Relaxed structures from a DFT study of the etch step (*Ge)SiCl3 + *Ge-Cl → *Ge-*Ge + SiCl4(g) (SiCl4 leaving, with a neighbour's Cl; once the site has reacted with 2 Cl2; Ge in place of three of the site's Si neighbours) on Si(100)-(2×1), with one Cl on each dimer atom

They can include metastable forms and reference structures, such as a clean host or a free molecule. Learned potentials proposed many of the starting structures, and made any amorphous part.

A slab (Cl8Ge3H16Si52), relaxed in r2SCAN+rVV10 with the first 32 atoms held:
79
Lattice="10.8715 0 0 0 10.8715 0 0 0 30" pbc="T T F"
H 0.805 0.805 6.004
H 6.24 0.804 6
H 1.913 1.913 6.004
H 7.35 1.914 6
H 3.523 3.523 6.004
H 8.958 3.522 6
H 4.63 4.63 6.004
H 10.068 4.632 6
H 0.804 6.24 6
H 6.241 6.241 6.004
H 7.348 7.348 6.004
H 1.914 7.35 6
H 3.522 8.958 6
H 8.959 8.959 6.004
H 4.632 10.068 6
H 10.066 10.066 6.004
Si 0 0 6.927
Si 5.436 0 6.927
Si 2.718 2.718 6.927
Si 8.154 2.718 6.927
Si 0 5.436 6.927
Si 5.436 5.436 6.927
Si 2.718 8.154 6.927
Si 8.154 8.154 6.927
Si 4.077 1.359 8.286
Si 9.513 1.359 8.286
Si 1.359 4.077 8.286
Si 6.795 4.077 8.286
Si 4.077 6.795 8.286
Si 9.513 6.795 8.286
Si 1.359 9.513 8.286
Si 6.795 9.513 8.286
Si 8.136 0.019 9.646
Si 5.483 2.671 9.628
Si 10.862 2.735 9.638
Si 2.69 5.464 9.638
Si 5.42 8.164 9.637
Si 10.865 8.16 9.634
Si 8.167 5.414 9.663
Si 2.739 10.858 9.663
Si 4.099 4.056 10.865
Si 1.364 1.387 10.958
Si 1.325 6.828 11.035
Si 6.768 6.79 10.956
Si 9.495 9.529 10.959
Si 6.812 1.342 11.095
Si 9.533 4.057 11.069
Si 4.098 9.493 11.069
Si 10.862 0.037 12.279
Si 2.761 2.775 12.252
Si 5.381 5.393 12.253
Si 8.116 8.163 12.28
Si 0.003 5.456 12.438
Si 2.697 8.15 12.436
Si 8.204 2.686 12.486
Si 5.467 10.82 12.485
Si 3.99 1.361 13.663
Si 6.792 4.163 13.665
Si 9.429 6.836 13.699
Si 1.317 9.595 13.699
Si 9.638 1.332 13.831
Ge 1.672 4.306 13.756
Ge 3.851 6.485 13.755
Si 6.821 9.387 13.831
Si 2.226 0.52 14.948
Si 10.446 8.578 14.879
Si 0.646 2.367 14.983
Ge 5.314 2.839 14.98
Si 7.633 5.926 14.951
Si 5.788 7.508 14.983
Si 8.747 10.277 15.032
Cl 6.514 1.639 16.312
Cl 4.116 4.038 16.351
Cl 0.219 7.938 16.732
Cl 2.79 0.034 16.866
Cl 0.131 2.751 16.937
Cl 8.12 5.362 16.868
Cl 5.4 8.022 16.936
Cl 8.62 10.402 17.089

A slab (Cl8Ge3H16Si52), relaxed in r2SCAN+rVV10 with the first 32 atoms held:
79
Lattice="10.8715 0 0 0 10.8715 0 0 0 30" pbc="T T F"
H 0.805 0.805 6.004
H 6.24 0.804 6
H 1.913 1.913 6.004
H 7.35 1.914 6
H 3.523 3.523 6.004
H 8.958 3.522 6
H 4.63 4.63 6.004
H 10.068 4.632 6
H 0.804 6.24 6
H 6.241 6.241 6.004
H 1.914 7.35 6
H 7.348 7.348 6.004
H 3.522 8.958 6
H 8.959 8.959 6.004
H 4.632 10.068 6
H 10.066 10.066 6.004
Si 0 0 6.927
Si 5.436 0 6.927
Si 2.718 2.718 6.927
Si 8.154 2.718 6.927
Si 0 5.436 6.927
Si 5.436 5.436 6.927
Si 2.718 8.154 6.927
Si 8.154 8.154 6.927
Si 4.077 1.359 8.286
Si 9.513 1.359 8.286
Si 1.359 4.077 8.286
Si 6.795 4.077 8.286
Si 4.077 6.795 8.286
Si 9.513 6.795 8.286
Si 1.359 9.513 8.286
Si 6.795 9.513 8.286
Si 8.13 0.022 9.649
Si 5.461 2.687 9.645
Si 10.862 2.733 9.637
Si 8.165 5.418 9.627
Si 2.699 5.454 9.644
Si 0.017 8.135 9.642
Si 5.413 8.172 9.641
Si 2.732 10.869 9.655
Si 4.092 4.078 10.922
Si 6.797 6.796 10.923
Si 9.513 9.516 10.931
Si 1.371 1.395 10.968
Si 9.49 4.057 11.028
Si 6.785 1.346 11.094
Si 1.355 6.792 11.067
Si 4.075 9.512 11.067
Si 5.472 5.399 12.24
Si 0.009 -0.001 12.256
Si 2.765 2.759 12.302
Si 8.137 8.165 12.255
Si 10.792 5.455 12.401
Si 8.178 2.698 12.465
Si 2.71 8.158 12.453
Si 5.423 10.85 12.494
Si 9.546 1.24 13.74
Ge 1.234 3.964 13.722
Si 6.796 4.149 13.704
Ge 4.199 6.753 13.695
Si 9.439 6.863 13.712
Si 1.305 9.565 13.721
Si 4 1.404 13.755
Si 6.843 9.429 13.762
Si 10.396 8.624 14.924
Si 2.209 0.472 14.965
Si 0.437 2.109 15.004
Ge 5.075 3.142 15.015
Si 7.682 5.932 14.951
Si 5.973 7.626 14.998
Si 8.666 10.306 14.961
Cl 2.054 5.294 15.306
Cl 5.914 2.304 16.833
Cl 10.845 2.649 16.924
Cl 8.207 5.396 16.865
Cl 0.034 8.123 16.852
Cl 5.446 8.103 16.926
Cl 8.295 10.705 16.942
Cl 2.736 10.85 16.89

A slab (Cl8Ge3H16Si52), relaxed in r2SCAN+rVV10 with the first 32 atoms held:
79
Lattice="10.8715 0 0 0 10.8715 0 0 0 30" pbc="T T F"
H 0.805 0.805 6.004
H 6.24 0.804 6
H 1.913 1.913 6.004
H 7.35 1.914 6
H 3.523 3.523 6.004
H 8.958 3.522 6
H 4.63 4.63 6.004
H 10.068 4.632 6
H 0.804 6.24 6
H 6.241 6.241 6.004
H 1.914 7.35 6
H 7.348 7.348 6.004
H 3.522 8.958 6
H 8.959 8.959 6.004
H 4.632 10.068 6
H 10.066 10.066 6.004
Si 0 0 6.927
Si 5.436 0 6.927
Si 2.718 2.718 6.927
Si 8.154 2.718 6.927
Si 0 5.436 6.927
Si 5.436 5.436 6.927
Si 2.718 8.154 6.927
Si 8.154 8.154 6.927
Si 4.077 1.359 8.286
Si 9.513 1.359 8.286
Si 1.359 4.077 8.286
Si 6.795 4.077 8.286
Si 4.077 6.795 8.286
Si 9.513 6.795 8.286
Si 1.359 9.513 8.286
Si 6.795 9.513 8.286
Si 8.135 0.018 9.649
Si 5.456 2.682 9.641
Si 10.853 2.735 9.632
Si 8.169 5.419 9.602
Si 2.706 5.454 9.644
Si 0.023 8.131 9.646
Si 5.396 8.207 9.645
Si 2.735 10.849 9.682
Si 4.114 4.093 10.919
Si 6.844 6.854 10.853
Si 9.532 9.526 10.934
Si 1.367 1.406 10.96
Si 9.464 4.052 11.015
Si 6.771 1.33 11.088
Si 1.359 6.78 11.077
Si 4.051 9.481 11.159
Si 5.593 5.424 12.134
Si 8.139 8.193 12.249
Si 2.718 2.815 12.289
Si 0.054 10.848 12.261
Si 8.178 2.663 12.449
Si 10.75 5.465 12.373
Si 5.389 0.038 12.545
Si 2.735 8.015 12.572
Si 9.533 1.19 13.712
Ge 1.134 3.977 13.735
Si 6.872 4.193 13.654
Si 9.471 6.919 13.706
Si 3.987 1.573 13.787
Ge 4.222 6.392 13.789
Si 6.773 9.388 13.754
Si 1.356 9.56 13.765
Ge 4.779 3.733 14.727
Si 7.755 5.938 14.938
Si 8.589 10.3 14.943
Si 2.237 0.527 14.975
Si 0.394 2.079 15.009
Si 5.956 7.525 14.994
Si 10.388 8.684 14.958
Cl 1.682 5.389 15.368
Cl 8.306 5.331 16.822
Cl 2.777 0.029 16.896
Cl 8.088 0.015 16.853
Cl 10.812 2.588 16.938
Cl 4.835 3.634 16.894
Cl 5.462 8.029 16.925
Cl 10.822 8.209 16.911
